Relaxed structures from a DFT study of gaseous GeH2(PH3); name: dihydrido(phosphine)germanium

They can include metastable forms and fragments. An ion may have rearranged or come apart. Learned potentials proposed many of the starting structures.

The neutral form of GeH2(PH3) (1 Ge, 5 H and 1 P atoms, singlet), relaxed in ωB97X-D3(BJ):
7
pbc="F F F"
Ge 0.984 -1.15 0.834
H 1.938 -0.691 -0.35
H 0.112 -2.08 -0.114
P -0.453 0.601 0.033
H -1.754 0.619 0.566
H -0.063 1.912 0.358
H -0.765 0.79 -1.326

The cation of GeH2(PH3) (1 Ge, 5 H and 1 P atoms, charge +1, doublet), relaxed in ωB97X-D3(BJ):
7
pbc="F F F"
Ge 0.849 -1.133 0.478
H 2.169 -0.795 -0.213
H 0.042 -2.318 -0.048
P -0.52 0.726 0.008
H -1.77 0.627 0.63
H 0.034 1.919 0.487
H -0.805 0.974 -1.343

The anion of GeH2(PH3) (1 Ge, 5 H and 1 P atoms, charge -1, doublet), relaxed in ωB97X-D3(BJ):
7
pbc="F F F"
Ge -0.752 -2.043 0.89
H -1.332 -0.673 1.522
H 0.767 -1.604 1.217
P -0.073 1.475 -0.948
H 0.847 1.432 0.124
H -0.387 0.092 -0.863
H 0.93 1.321 -1.942

The neutral form of GeH(PH3) (1 Ge, 4 H and 1 P atoms, doublet), relaxed in ωB97X-D3(BJ):
6
pbc="F F F"
Ge -0.294 0.275 1.938
H -1.548 0.964 1.229
P 0.313 -0.199 -0.317
H -0.528 -0.987 -1.128
H 1.514 -0.907 -0.495
H 0.542 0.853 -1.227

The cation of GeH(PH3) (1 Ge, 4 H and 1 P atoms, charge +1, singlet), relaxed in ωB97X-D3(BJ):
6
pbc="F F F"
Ge -0.329 0.296 1.948
H -1.552 0.983 1.218
P 0.366 -0.235 -0.374
H -0.58 -0.999 -1.074
H 1.562 -0.946 -0.539
H 0.533 0.9 -1.18

The anion of GeH(PH3) (1 Ge, 4 H and 1 P atoms, charge -1, singlet), relaxed in ωB97X-D3(BJ):
6
pbc="F F F"
Ge -0.849 0.648 1.596
H -1.931 1.145 0.509
P 0.341 -0.208 -0.151
H -0.048 -1.271 -1.042
H 1.519 -0.83 0.316
H 0.967 0.516 -1.227
